Relaxed point defects in Zr7O11N2 (P1)

Each is one defect in a periodic cell, named by the atoms that it adds and removes. Nearby atoms may have rearranged, and its site needn't be the most stable one. Unless it was free, the lattice is the bulk crystal's, which may come from another functional.

Sb in place of one Zr atom (N8O44SbZr27, charge +1), loosely relaxed in r2SCAN:
80
Lattice="5.6535 -1.7176 -7.5088 5.6558 -7.7042 0.0214 -10.5047 -7.7318 -0.0679" pbc="T T T"
Zr 0.566 -11.671 -7.229
O 7.604 -8.216 -7.171
Zr 2.976 -3.967 -7.193
O -0.482 -8.22 -7.124
O 4.439 -13.377 -6.94
O 6.864 -5.655 -6.929
O -3.376 -10.785 -6.72
O 4.718 -10.775 -6.66
O -3.283 -8.144 -6.691
O 4.826 -8.13 -6.643
O 1.931 -13.23 -6.374
O 4.366 -5.526 -6.345
Zr -1.857 -14.412 -6.224
Zr 0.551 -6.683 -6.17
O -0.243 -15.871 -6.137
O 2.254 -10.712 -6.075
O 2.208 -8.143 -6.109
O 4.675 -3.011 -6.077
Zr -1.769 -9.467 -5.787
Zr 6.31 -9.433 -5.718
O -0.201 -10.788 -5.508
O 2.202 -3.099 -5.488
Zr 3.558 -12.216 -5.399
Zr 6.002 -4.487 -5.371
Zr -4.361 -7.125 -5.013
Zr 3.713 -7.099 -4.974
O -0.324 -13.559 -4.949
O 2.112 -5.829 -4.911
O -2.826 -13.293 -4.633
O -0.399 -5.528 -4.564
O 7.882 -8.255 -4.513
O -0.155 -8.234 -4.523
Zr 1.429 -9.619 -4.449
Zr 3.871 -1.91 -4.448
O -2.411 -10.739 -4.214
O -2.729 -8.273 -4.232
O 5.291 -8.27 -4.187
O 5.713 -10.682 -4.141
O -2.917 -5.777 -3.911
O 5.176 -5.771 -3.87
O -5.033 -10.966 -3.751
O 3.091 -10.921 -3.704
Zr -1.198 -12.332 -3.529
N -5.319 -8.358 -3.47
Zr 1.29 -4.556 -3.528
N 2.705 -8.288 -3.35
Zr -1.256 -7.01 -3.154
Zr 6.808 -6.989 -3.115
O 0.622 -10.68 -2.823
Zr -3.618 -9.585 -2.789
O 3.005 -3.022 -2.83
Zr 4.49 -9.574 -2.718
O 0.504 -13.256 -2.344
O 2.944 -5.604 -2.274
N -2.07 -13.906 -2.174
Zr -5.913 -12.17 -2.202
Zr -3.49 -4.427 -2.187
N 0.454 -6.283 -2.114
O -1.761 -11.27 -1.808
O -1.535 -8.596 -1.784
O 0.648 -3.592 -1.792
O 0.822 -0.913 -1.771
Zr -5.884 -7.304 -1.608
Sb 2.176 -7.291 -1.573
O -4.668 -13.727 -1.389
O -4.23 -11.136 -1.369
O -2.195 -5.975 -1.378
O -1.79 -3.368 -1.316
N -4.151 -8.467 -0.992
N 3.841 -8.35 -0.939
Zr -0.244 -10.255 -0.843
Zr 2.183 -2.555 -0.814
Zr -2.837 -12.603 -0.636
O -6.826 -8.853 -0.558
O 1.271 -8.799 -0.572
Zr -0.401 -4.891 -0.595
N -6.671 -11.496 -0.242
N -4.242 -3.762 -0.208
Zr -2.434 -7.73 -0.029
Zr 5.631 -7.697 0.014

Sb in place of one Zr atom (N8O44SbZr27, charge -1), loosely relaxed in r2SCAN:
80
Lattice="5.6535 -1.7176 -7.5088 5.6558 -7.7042 0.0214 -10.5047 -7.7318 -0.0679" pbc="T T T"
Zr 0.564 -11.669 -7.221
Zr 2.987 -3.952 -7.162
O -0.455 -8.237 -7.126
O 4.434 -13.383 -6.983
O 7.593 -8.21 -7.021
O 6.853 -5.652 -6.965
O -3.387 -10.785 -6.702
O 4.64 -10.779 -6.694
O -3.251 -8.139 -6.726
O 4.811 -8.13 -6.688
O 1.937 -13.219 -6.376
O 4.356 -5.49 -6.336
O -0.215 -15.847 -6.162
Zr -1.863 -14.402 -6.199
O 2.19 -8.144 -6.16
Zr 0.575 -6.706 -6.19
O 2.235 -10.709 -6.077
O 4.678 -2.974 -6.054
Zr -1.74 -9.478 -5.816
Zr 6.338 -9.514 -5.824
O -0.197 -10.83 -5.474
Zr 3.569 -12.197 -5.402
Zr 5.974 -4.491 -5.39
O 2.267 -3.11 -5.348
Zr 3.765 -7.155 -5.007
Zr -4.339 -7.133 -5.043
O -0.316 -13.573 -4.915
O 2.098 -5.893 -4.9
O -0.421 -5.59 -4.657
O -2.834 -13.249 -4.647
Zr 1.472 -9.608 -4.452
O -0.127 -8.247 -4.506
O 8.013 -8.186 -4.43
Zr 3.887 -1.873 -4.414
O 5.605 -10.772 -4.254
O -2.721 -8.281 -4.274
O -2.38 -10.713 -4.217
O 5.433 -8.274 -4.23
O -2.935 -5.797 -3.925
O 5.157 -5.78 -3.872
O -4.989 -10.978 -3.757
O 3.057 -10.999 -3.695
Zr -1.195 -12.305 -3.54
N 2.899 -8.403 -3.53
N -5.259 -8.333 -3.466
Zr 1.193 -4.605 -3.544
Zr -1.285 -6.976 -3.165
Zr 6.819 -6.983 -3.122
O 0.639 -10.62 -2.776
Zr -3.583 -9.585 -2.797
Zr 4.507 -9.598 -2.771
O 3.138 -2.83 -2.71
O 0.471 -13.236 -2.331
O 2.864 -5.449 -2.34
N -2.061 -13.867 -2.173
Zr -5.934 -12.146 -2.216
N 0.264 -6.02 -2.189
Zr -3.503 -4.434 -2.173
O -1.784 -11.231 -1.827
O -1.517 -8.571 -1.804
O 0.639 -3.436 -1.84
O 0.931 -0.827 -1.754
Zr -5.887 -7.302 -1.626
Sb 2.161 -7.298 -1.607
O -4.694 -13.704 -1.392
O -4.238 -11.118 -1.367
O -2.308 -6.011 -1.366
O -1.818 -3.401 -1.332
N -4.164 -8.481 -1
N 3.917 -8.48 -0.96
Zr -0.232 -10.271 -0.818
Zr 2.2 -2.529 -0.811
Zr -2.851 -12.587 -0.658
Zr -0.431 -4.832 -0.647
O -6.827 -8.805 -0.473
N -6.659 -11.485 -0.219
O 1.242 -8.866 -0.216
N -4.239 -3.788 -0.216
Zr -2.457 -7.714 -0.047
Zr 5.627 -7.708 -0.002

Sb in place of one Zr atom (N8O44SbZr27, atomic moments summing to 0.8 μB), loosely relaxed in r2SCAN:
80
Lattice="5.6535 -1.7176 -7.5088 5.6558 -7.7042 0.0214 -10.5047 -7.7318 -0.0679" pbc="T T T"
Zr 0.562 -11.672 -7.228
Zr 2.978 -3.96 -7.192
O -0.475 -8.236 -7.122
O 7.603 -8.209 -7.105
O 4.433 -13.392 -6.952
O 6.858 -5.657 -6.942
O -3.376 -10.787 -6.713
O 4.683 -10.79 -6.662
O -3.271 -8.145 -6.699
O 4.816 -8.14 -6.665
O 1.927 -13.231 -6.372
O 4.358 -5.514 -6.342
Zr -1.859 -14.403 -6.213
Zr 0.557 -6.698 -6.17
O -0.235 -15.862 -6.148
O 2.244 -10.715 -6.079
O 2.192 -8.147 -6.133
O 4.677 -2.997 -6.065
Zr -1.76 -9.464 -5.782
Zr 6.332 -9.462 -5.768
O -0.201 -10.8 -5.501
Zr 3.551 -12.219 -5.403
Zr 5.983 -4.499 -5.384
O 2.237 -3.118 -5.432
Zr -4.359 -7.134 -5.025
Zr 3.728 -7.134 -4.988
O -0.323 -13.564 -4.932
O 2.099 -5.865 -4.9
O -2.833 -13.277 -4.636
O -0.409 -5.545 -4.597
Zr 1.451 -9.616 -4.451
O -0.146 -8.239 -4.513
O 7.926 -8.241 -4.487
Zr 3.873 -1.9 -4.435
O -2.395 -10.729 -4.208
O 5.692 -10.704 -4.179
O -2.728 -8.277 -4.24
O 5.357 -8.263 -4.212
O -2.927 -5.793 -3.914
O 5.162 -5.773 -3.869
O -5.018 -10.972 -3.752
O 3.077 -10.964 -3.704
Zr -1.202 -12.325 -3.524
N -5.3 -8.351 -3.466
Zr 1.257 -4.567 -3.528
N 2.788 -8.338 -3.424
Zr -1.266 -6.994 -3.152
Zr 6.806 -6.987 -3.117
O 0.63 -10.653 -2.802
Zr -3.609 -9.592 -2.791
O 3.039 -2.962 -2.792
Zr 4.499 -9.587 -2.742
O 0.488 -13.249 -2.345
O 2.909 -5.539 -2.305
N -2.067 -13.893 -2.172
Zr -5.919 -12.164 -2.209
Zr -3.498 -4.427 -2.18
N 0.389 -6.178 -2.134
O -1.772 -11.257 -1.808
O -1.516 -8.584 -1.783
O 0.635 -3.525 -1.803
O 0.872 -0.875 -1.769
Zr -5.883 -7.303 -1.611
Sb 2.163 -7.291 -1.576
O -4.679 -13.723 -1.39
O -4.235 -11.131 -1.366
O -2.248 -5.997 -1.37
O -1.805 -3.395 -1.33
N -4.154 -8.475 -0.999
N 3.875 -8.413 -0.951
Zr -0.239 -10.265 -0.826
Zr 2.186 -2.547 -0.814
Zr -2.846 -12.602 -0.643
Zr -0.421 -4.872 -0.624
O -6.819 -8.846 -0.547
O 1.25 -8.815 -0.399
N -6.669 -11.493 -0.235
N -4.246 -3.777 -0.207
Zr -2.438 -7.728 -0.033
Zr 5.629 -7.706 0.008

Sb in place of one Zr atom (N8O44SbZr27, charge +1), relaxed in HSE06:
80
Lattice="5.6535 -1.7176 -7.5088 5.6558 -7.7042 0.0214 -10.5047 -7.7318 -0.0679" pbc="T T T"
Zr 0.57 -11.663 -7.232
O 7.605 -8.218 -7.171
Zr 2.982 -3.958 -7.203
O -0.488 -8.218 -7.124
O 4.444 -13.37 -6.935
O 6.871 -5.649 -6.924
O -3.376 -10.781 -6.728
O 4.718 -10.773 -6.668
O -3.287 -8.14 -6.684
O 4.826 -8.129 -6.637
O 1.936 -13.223 -6.374
O 4.372 -5.519 -6.346
Zr -1.854 -14.413 -6.226
Zr 0.55 -6.683 -6.172
O -0.241 -15.872 -6.128
O 2.26 -10.708 -6.076
O 2.211 -8.14 -6.103
O 4.68 -3.008 -6.078
Zr -1.771 -9.462 -5.773
Zr 6.307 -9.435 -5.7
O -0.199 -10.768 -5.525
O 2.206 -3.085 -5.507
Zr 3.56 -12.215 -5.399
Zr 6.007 -4.487 -5.371
Zr -4.364 -7.12 -5.013
Zr 3.71 -7.09 -4.976
O -0.33 -13.561 -4.947
O 2.104 -5.828 -4.91
O -2.829 -13.304 -4.631
O -0.399 -5.537 -4.564
O 7.876 -8.257 -4.514
O -0.158 -8.235 -4.526
Zr 1.426 -9.62 -4.449
Zr 3.87 -1.912 -4.448
O -2.411 -10.745 -4.212
O -2.735 -8.274 -4.227
O 5.283 -8.267 -4.183
O 5.715 -10.684 -4.134
O -2.909 -5.778 -3.915
O 5.182 -5.769 -3.872
O -5.04 -10.966 -3.754
O 3.081 -10.922 -3.706
Zr -1.211 -12.349 -3.519
N -5.319 -8.36 -3.472
Zr 1.273 -4.57 -3.518
N 2.704 -8.291 -3.356
Zr -1.254 -7.017 -3.152
Zr 6.804 -6.989 -3.11
O 0.628 -10.682 -2.822
Zr -3.63 -9.584 -2.796
O 3.006 -3.03 -2.829
Zr 4.473 -9.568 -2.727
O 0.509 -13.264 -2.348
O 2.953 -5.61 -2.277
N -2.073 -13.905 -2.172
Zr -5.914 -12.168 -2.2
Zr -3.493 -4.425 -2.188
N 0.45 -6.285 -2.116
O -1.751 -11.285 -1.802
O -1.544 -8.593 -1.779
O 0.663 -3.609 -1.781
O 0.809 -0.91 -1.768
Zr -5.881 -7.303 -1.602
Sb 2.173 -7.296 -1.573
O -4.658 -13.72 -1.393
O -4.232 -11.132 -1.369
O -2.183 -5.968 -1.383
O -1.788 -3.364 -1.32
N -4.15 -8.468 -0.994
N 3.847 -8.351 -0.942
Zr -0.24 -10.258 -0.846
Zr 2.188 -2.556 -0.812
Zr -2.839 -12.599 -0.63
O -6.816 -8.862 -0.572
O 1.276 -8.815 -0.588
Zr -0.4 -4.891 -0.585
N -6.673 -11.494 -0.245
N -4.243 -3.759 -0.21
Zr -2.43 -7.728 -0.027
Zr 5.632 -7.69 0.014

Sb in place of one Zr atom (N8O44SbZr27, atomic moments summing to 0.7 μB), relaxed in HSE06:
80
Lattice="5.6535 -1.7176 -7.5088 5.6558 -7.7042 0.0214 -10.5047 -7.7318 -0.0679" pbc="T T T"
Zr 0.565 -11.663 -7.233
Zr 2.98 -3.954 -7.196
O -0.481 -8.233 -7.123
O 7.602 -8.207 -7.106
O 4.438 -13.383 -6.948
O 6.865 -5.651 -6.938
O -3.378 -10.786 -6.721
O 4.682 -10.787 -6.667
O -3.274 -8.142 -6.695
O 4.816 -8.138 -6.66
O 1.932 -13.226 -6.375
O 4.365 -5.51 -6.343
Zr -1.857 -14.405 -6.214
Zr 0.558 -6.697 -6.172
O -0.231 -15.862 -6.143
O 2.249 -10.714 -6.079
O 2.195 -8.145 -6.13
O 4.682 -2.993 -6.067
Zr -1.761 -9.463 -5.772
Zr 6.329 -9.467 -5.754
O -0.2 -10.784 -5.517
Zr 3.555 -12.219 -5.402
Zr 5.986 -4.498 -5.385
O 2.241 -3.098 -5.447
Zr -4.361 -7.128 -5.023
Zr 3.725 -7.129 -4.986
O -0.329 -13.567 -4.932
O 2.094 -5.864 -4.898
O -2.836 -13.288 -4.635
O -0.41 -5.556 -4.597
Zr 1.451 -9.618 -4.451
O -0.15 -8.24 -4.515
O 7.924 -8.242 -4.49
Zr 3.871 -1.903 -4.435
O -2.395 -10.735 -4.206
O 5.692 -10.709 -4.177
O -2.735 -8.28 -4.238
O 5.352 -8.263 -4.21
O -2.92 -5.794 -3.919
O 5.169 -5.773 -3.871
O -5.025 -10.973 -3.756
O 3.069 -10.968 -3.706
Zr -1.214 -12.345 -3.516
N -5.3 -8.353 -3.47
Zr 1.241 -4.584 -3.517
N 2.789 -8.342 -3.432
Zr -1.268 -6.998 -3.15
Zr 6.803 -6.991 -3.117
O 0.638 -10.652 -2.795
Zr -3.623 -9.589 -2.799
Zr 4.482 -9.581 -2.752
O 3.044 -2.968 -2.789
O 0.491 -13.256 -2.349
O 2.92 -5.546 -2.303
N -2.071 -13.893 -2.172
Zr -5.92 -12.16 -2.208
Zr -3.501 -4.428 -2.18
N 0.382 -6.175 -2.135
O -1.761 -11.27 -1.804
O -1.525 -8.58 -1.779
O 0.648 -3.537 -1.794
O 0.859 -0.873 -1.767
Zr -5.88 -7.304 -1.606
Sb 2.166 -7.286 -1.567
O -4.669 -13.715 -1.393
O -4.235 -11.128 -1.368
O -2.24 -5.991 -1.372
O -1.806 -3.391 -1.331
N -4.153 -8.476 -1.001
N 3.873 -8.411 -0.954
Zr -0.235 -10.267 -0.824
Zr 2.192 -2.547 -0.812
Zr -2.845 -12.598 -0.639
O -6.812 -8.851 -0.557
Zr -0.422 -4.87 -0.619
O 1.255 -8.826 -0.399
N -6.669 -11.491 -0.237
N -4.247 -3.776 -0.211
Zr -2.437 -7.727 -0.032
Zr 5.63 -7.703 0.005

Sb in place of one Zr atom (N8O44SbZr27, charge -1), loosely relaxed in HSE06:
80
Lattice="5.6535 -1.7176 -7.5088 5.6558 -7.7042 0.0214 -10.5047 -7.7318 -0.0679" pbc="T T T"
Zr 0.567 -11.664 -7.226
Zr 2.983 -3.945 -7.155
O -0.463 -8.235 -7.128
O 4.435 -13.371 -6.985
O 7.608 -8.219 -7.044
O 6.859 -5.646 -6.961
O -3.383 -10.78 -6.713
O 4.628 -10.774 -6.698
O -3.259 -8.136 -6.721
O 4.809 -8.124 -6.689
O 1.94 -13.219 -6.379
O 4.363 -5.479 -6.332
O -0.212 -15.845 -6.158
Zr -1.861 -14.406 -6.201
O 2.187 -8.138 -6.158
Zr 0.575 -6.709 -6.192
O 2.235 -10.707 -6.078
O 4.687 -2.971 -6.067
Zr -1.741 -9.473 -5.802
Zr 6.339 -9.523 -5.822
O -0.195 -10.805 -5.495
Zr 3.57 -12.197 -5.404
Zr 5.98 -4.487 -5.39
O 2.285 -3.08 -5.351
Zr 3.767 -7.157 -5.007
Zr -4.343 -7.127 -5.04
O -0.323 -13.574 -4.921
O 2.097 -5.895 -4.889
O -0.423 -5.598 -4.669
O -2.839 -13.263 -4.648
Zr 1.473 -9.614 -4.452
O -0.124 -8.247 -4.503
O 8.023 -8.182 -4.436
Zr 3.887 -1.88 -4.416
O 5.604 -10.779 -4.255
O -2.726 -8.288 -4.274
O -2.384 -10.722 -4.215
O 5.449 -8.276 -4.235
O -2.924 -5.803 -3.932
O 5.163 -5.78 -3.874
O -5.002 -10.979 -3.761
O 3.05 -11.012 -3.697
N 2.932 -8.43 -3.565
Zr -1.215 -12.333 -3.529
N -5.26 -8.338 -3.467
Zr 1.172 -4.624 -3.522
Zr -1.286 -6.972 -3.165
Zr 6.82 -6.986 -3.124
O 0.662 -10.604 -2.758
Zr -3.599 -9.581 -2.804
Zr 4.501 -9.597 -2.789
O 3.139 -2.864 -2.716
O 0.472 -13.238 -2.346
O 2.875 -5.499 -2.306
N -2.063 -13.866 -2.174
Zr -5.938 -12.149 -2.209
N 0.224 -5.965 -2.201
Zr -3.508 -4.435 -2.167
O -1.772 -11.246 -1.824
O -1.518 -8.552 -1.795
O 0.651 -3.433 -1.83
O 0.913 -0.816 -1.749
Zr -5.879 -7.299 -1.619
Sb 2.175 -7.315 -1.583
O -4.681 -13.702 -1.395
O -4.241 -11.118 -1.375
O -2.315 -6.004 -1.363
O -1.823 -3.379 -1.332
N -4.165 -8.484 -1.004
N 3.894 -8.452 -0.966
Zr -0.228 -10.273 -0.815
Zr 2.208 -2.528 -0.811
Zr -2.852 -12.581 -0.654
Zr -0.439 -4.81 -0.646
O -6.815 -8.815 -0.497
N -6.663 -11.485 -0.222
O 1.24 -8.896 -0.16
N -4.242 -3.795 -0.216
Zr -2.461 -7.708 -0.047
Zr 5.633 -7.699 -0.002
